Relaxed point defects in Sr3MoO6 (R-3)

Each is one defect in a periodic cell, named by the atoms that it adds and removes. Nearby atoms may have rearranged, and its site needn't be the most stable one. Unless it was free, the lattice is the bulk crystal's, which may come from another functional.

One interstitial Co atom (CoMo6O36Sr18, charge +3), loosely relaxed in r2SCAN:
61
Lattice="4.909 -8.5026 0 -4.909 -8.5026 0 0 0 -11.4488" pbc="T T T"
Mo -4.906 -8.503 -11.212
O -1.056 -12.544 -10.743
O 1.572 -11.651 -10.744
O -0.516 -9.821 -10.741
Sr 1.035 -7.919 -9.989
Sr -2.467 -5.439 -9.988
Sr 1.431 -3.648 -9.992
Mo 0 -11.34 -9.698
O 3.505 -8.289 -9.721
O -4.022 -7.391 -9.719
O 0.521 -1.323 -9.721
Sr 3.165 -10.701 -9.151
Sr -1.038 -14.396 -9.146
Sr -2.13 -8.912 -9.146
O -0.88 -6.925 -8.794
O 1.526 -5.798 -8.794
O -0.651 -4.277 -8.791
O 0.685 -12.776 -8.578
O -1.587 -11.215 -8.577
O 0.9 -10.026 -8.576
Co -4.907 -8.502 -8.362
Mo -0.001 -5.668 -7.661
O -0.51 -15.637 -7.052
O 3.978 -9.629 -7.054
O -3.466 -8.747 -7.052
O 0.606 -7.121 -6.524
O -1.559 -5.47 -6.521
O 0.951 -4.419 -6.521
Sr 0.936 -13.607 -6.309
Sr -2.434 -11.015 -6.306
Sr 1.498 -9.396 -6.306
Mo -0.001 -0.003 -5.629
Sr -1.458 -7.597 -5.304
Sr 2.395 -5.965 -5.304
Sr -0.943 -3.447 -5.302
O -0.952 -12.575 -5.025
O 1.545 -11.545 -5.027
O -0.596 -9.896 -5.026
O 3.308 -8.292 -4.736
O -3.926 -7.226 -4.736
O 0.618 -1.496 -4.738
Mo 0 -11.339 -3.919
O -1.031 -6.931 -2.997
O 1.61 -5.934 -2.997
O -0.579 -4.143 -2.994
O 0.574 -12.822 -2.762
O -1.571 -11.092 -2.761
O 0.999 -10.1 -2.764
Sr 2.434 -8.154 -2.325
Sr -3.364 -6.536 -2.329
Sr 0.934 -2.32 -2.331
Mo 0 -5.669 -1.917
Sr -1.537 -13.239 -1.539
Sr 2.417 -11.718 -1.542
Sr -0.877 -9.055 -1.539
O 0.657 -7.161 -0.878
O -1.618 -5.493 -0.878
O 0.966 -4.356 -0.881
O -0.582 -15.532 -0.699
O 3.927 -9.745 -0.698
O -3.341 -8.731 -0.702

One interstitial Co atom (CoMo6O36Sr18, charge +1, atomic moments summing to 2 μB), loosely relaxed in r2SCAN:
61
Lattice="4.909 -8.5026 0 -4.909 -8.5026 0 0 0 -11.4488" pbc="T T T"
Mo -0.004 -0.009 -11.264
O -1.051 -12.57 -10.701
O 1.563 -11.639 -10.707
O -0.55 -9.837 -10.699
O 3.429 -8.297 -9.953
Sr 0.994 -7.939 -9.998
O -3.983 -7.33 -9.993
Sr -2.459 -5.412 -9.998
Sr 1.447 -3.682 -9.999
O 0.546 -1.392 -9.95
Mo -0.011 -11.349 -9.637
Sr 3.207 -10.658 -9.156
Sr -1.021 -14.483 -9.149
Sr -2.216 -8.902 -9.147
O -0.911 -6.925 -8.788
O 1.523 -5.838 -8.787
O -0.634 -4.271 -8.782
O 0.656 -12.806 -8.542
O -1.601 -11.196 -8.537
O 0.918 -10.047 -8.54
Co 4.89 -8.525 -8.256
Mo -0.008 -5.681 -7.643
O -0.627 -15.528 -6.907
O 3.913 -9.797 -6.906
O -3.321 -8.731 -6.907
O 0.581 -7.14 -6.519
O -1.564 -5.466 -6.518
O 0.956 -4.445 -6.516
Sr 0.915 -13.642 -6.235
Sr -2.457 -11.008 -6.229
Sr 1.516 -9.41 -6.233
Mo 4.898 -8.519 -5.687
Sr -1.528 -7.625 -5.309
Sr 2.434 -6.025 -5.313
Sr -0.937 -3.397 -5.31
O -0.973 -12.583 -4.984
O 1.537 -11.572 -4.982
O -0.594 -9.901 -4.983
O 3.289 -8.311 -4.678
O -3.936 -7.228 -4.68
O 0.617 -1.514 -4.681
Mo -0.011 -11.353 -3.867
O -1.029 -6.954 -2.993
O 1.596 -5.934 -2.996
O -0.601 -4.169 -2.995
O 0.561 -12.826 -2.722
O -1.573 -11.112 -2.725
O 0.979 -10.122 -2.725
Sr 2.475 -8.18 -2.323
Sr -3.409 -6.59 -2.326
Sr 0.905 -2.287 -2.329
Mo -0.01 -5.684 -1.936
Sr -1.559 -13.276 -1.517
Sr 2.431 -11.726 -1.523
Sr -0.905 -9.053 -1.518
O -0.603 -15.558 -0.888
O 3.925 -9.761 -0.871
O -3.359 -8.748 -0.888
O 0.634 -7.178 -0.873
O -1.625 -5.494 -0.873
O 0.96 -4.381 -0.872

One interstitial Co atom (CoMo6O36Sr18, charge +2, atomic moments summing to 2.9 μB), loosely relaxed in r2SCAN:
61
Lattice="4.909 -8.5026 0 -4.909 -8.5026 0 0 0 -11.4488" pbc="T T T"
Mo 4.886 -8.493 -11.268
O -1.054 -12.552 -10.72
O 1.564 -11.639 -10.727
O -0.541 -9.826 -10.721
O 3.409 -8.278 -9.974
Sr 0.985 -7.917 -10.007
Sr -2.471 -5.421 -9.998
Sr 1.431 -3.659 -9.999
O -4.02 -7.338 -9.88
O 0.521 -1.365 -9.868
Mo -0.009 -11.339 -9.665
Sr -1.043 -14.432 -9.156
Sr 3.181 -10.669 -9.167
Sr -2.185 -8.905 -9.173
O -0.917 -6.921 -8.776
O 1.513 -5.817 -8.799
O -0.653 -4.266 -8.781
O 0.661 -12.784 -8.556
O -1.599 -11.192 -8.556
O 0.91 -10.03 -8.558
Co 4.887 -8.498 -8.302
Mo -0.008 -5.668 -7.653
O -0.562 -15.56 -6.949
O 3.972 -9.738 -6.946
O -3.352 -8.723 -6.895
O 0.602 -7.125 -6.525
O -1.555 -5.46 -6.507
O 0.962 -4.428 -6.523
Sr 0.933 -13.615 -6.27
Sr -2.428 -11.012 -6.262
Sr 1.522 -9.397 -6.268
Mo -4.872 -8.512 -5.616
Sr -1.479 -7.606 -5.308
Sr 2.436 -5.996 -5.325
Sr -0.93 -3.407 -5.314
O -0.951 -12.574 -5.002
O 1.552 -11.552 -5.006
O -0.58 -9.892 -5.004
O 3.326 -8.297 -4.704
O -3.926 -7.225 -4.667
O 0.624 -1.496 -4.667
Mo 0.008 -11.34 -3.891
O -1.023 -6.934 -2.996
O 1.615 -5.927 -3.008
O -0.577 -4.146 -2.995
O 0.581 -12.817 -2.743
O -1.559 -11.094 -2.744
O 1.002 -10.103 -2.746
Sr 2.461 -8.158 -2.327
Sr -3.368 -6.551 -2.304
Sr 0.936 -2.305 -2.301
Mo 0.008 -5.67 -1.936
Sr -1.537 -13.251 -1.533
Sr 2.434 -11.716 -1.533
Sr -0.882 -9.048 -1.532
O -0.568 -15.538 -0.853
O 0.654 -7.166 -0.888
O -1.603 -5.482 -0.873
O 0.98 -4.369 -0.878
O 3.953 -9.753 -0.837
O -3.339 -8.727 -0.784

One interstitial Co atom (CoMo6O36Sr18, charge +4, atomic moments summing to 1 μB), loosely relaxed in r2SCAN:
61
Lattice="4.909 -8.5026 0 -4.909 -8.5026 0 0 0 -11.4488" pbc="T T T"
Mo 4.882 -8.489 -11.212
O -1.071 -12.536 -10.764
O 1.554 -11.66 -10.773
O -0.525 -9.815 -10.755
Sr 1.018 -7.907 -9.993
Sr -2.469 -5.447 -9.983
Sr 1.414 -3.646 -9.985
Mo -0.01 -11.337 -9.73
O 3.508 -8.286 -9.698
O -4.047 -7.397 -9.64
O 0.498 -1.307 -9.629
Sr -1.062 -14.35 -9.157
Sr 3.125 -10.736 -9.178
Sr -2.106 -8.92 -9.152
O -0.888 -6.928 -8.786
O 1.515 -5.792 -8.797
O -0.666 -4.28 -8.785
O 0.685 -12.765 -8.598
O -1.594 -11.223 -8.594
O 0.89 -10.02 -8.603
Co 4.888 -8.502 -8.337
Mo -0.007 -5.669 -7.659
O -0.458 -15.642 -7.112
O 3.993 -9.612 -7.12
O -3.493 -8.766 -7.041
O 0.618 -7.118 -6.527
O -1.558 -5.483 -6.509
O 0.943 -4.415 -6.521
Sr 0.949 -13.577 -6.336
Sr -2.408 -11.045 -6.324
Sr 1.48 -9.404 -6.34
Mo -4.853 -8.512 -5.583
Sr -1.406 -7.583 -5.272
Sr 2.379 -5.946 -5.296
Sr -0.947 -3.483 -5.277
O -0.939 -12.584 -5.038
O 1.551 -11.537 -5.04
O -0.596 -9.901 -5.044
O 3.326 -8.287 -4.818
O -3.909 -7.228 -4.724
O 0.619 -1.505 -4.729
Mo 0.004 -11.339 -3.936
O -1.032 -6.932 -2.977
O 1.608 -5.934 -2.999
O -0.572 -4.144 -2.978
O 0.58 -12.82 -2.776
O -1.569 -11.091 -2.779
O 1.001 -10.095 -2.78
Sr 2.405 -8.149 -2.357
Sr -3.339 -6.506 -2.312
Sr 0.952 -2.355 -2.31
Mo 0.006 -5.672 -1.894
Sr -1.535 -13.233 -1.556
Sr 2.411 -11.718 -1.556
Sr -0.873 -9.064 -1.546
O 0.67 -7.169 -0.883
O -1.608 -5.491 -0.864
O 0.974 -4.363 -0.87
O -0.575 -15.524 -0.678
O 3.925 -9.745 -0.66
O -3.339 -8.734 -0.599
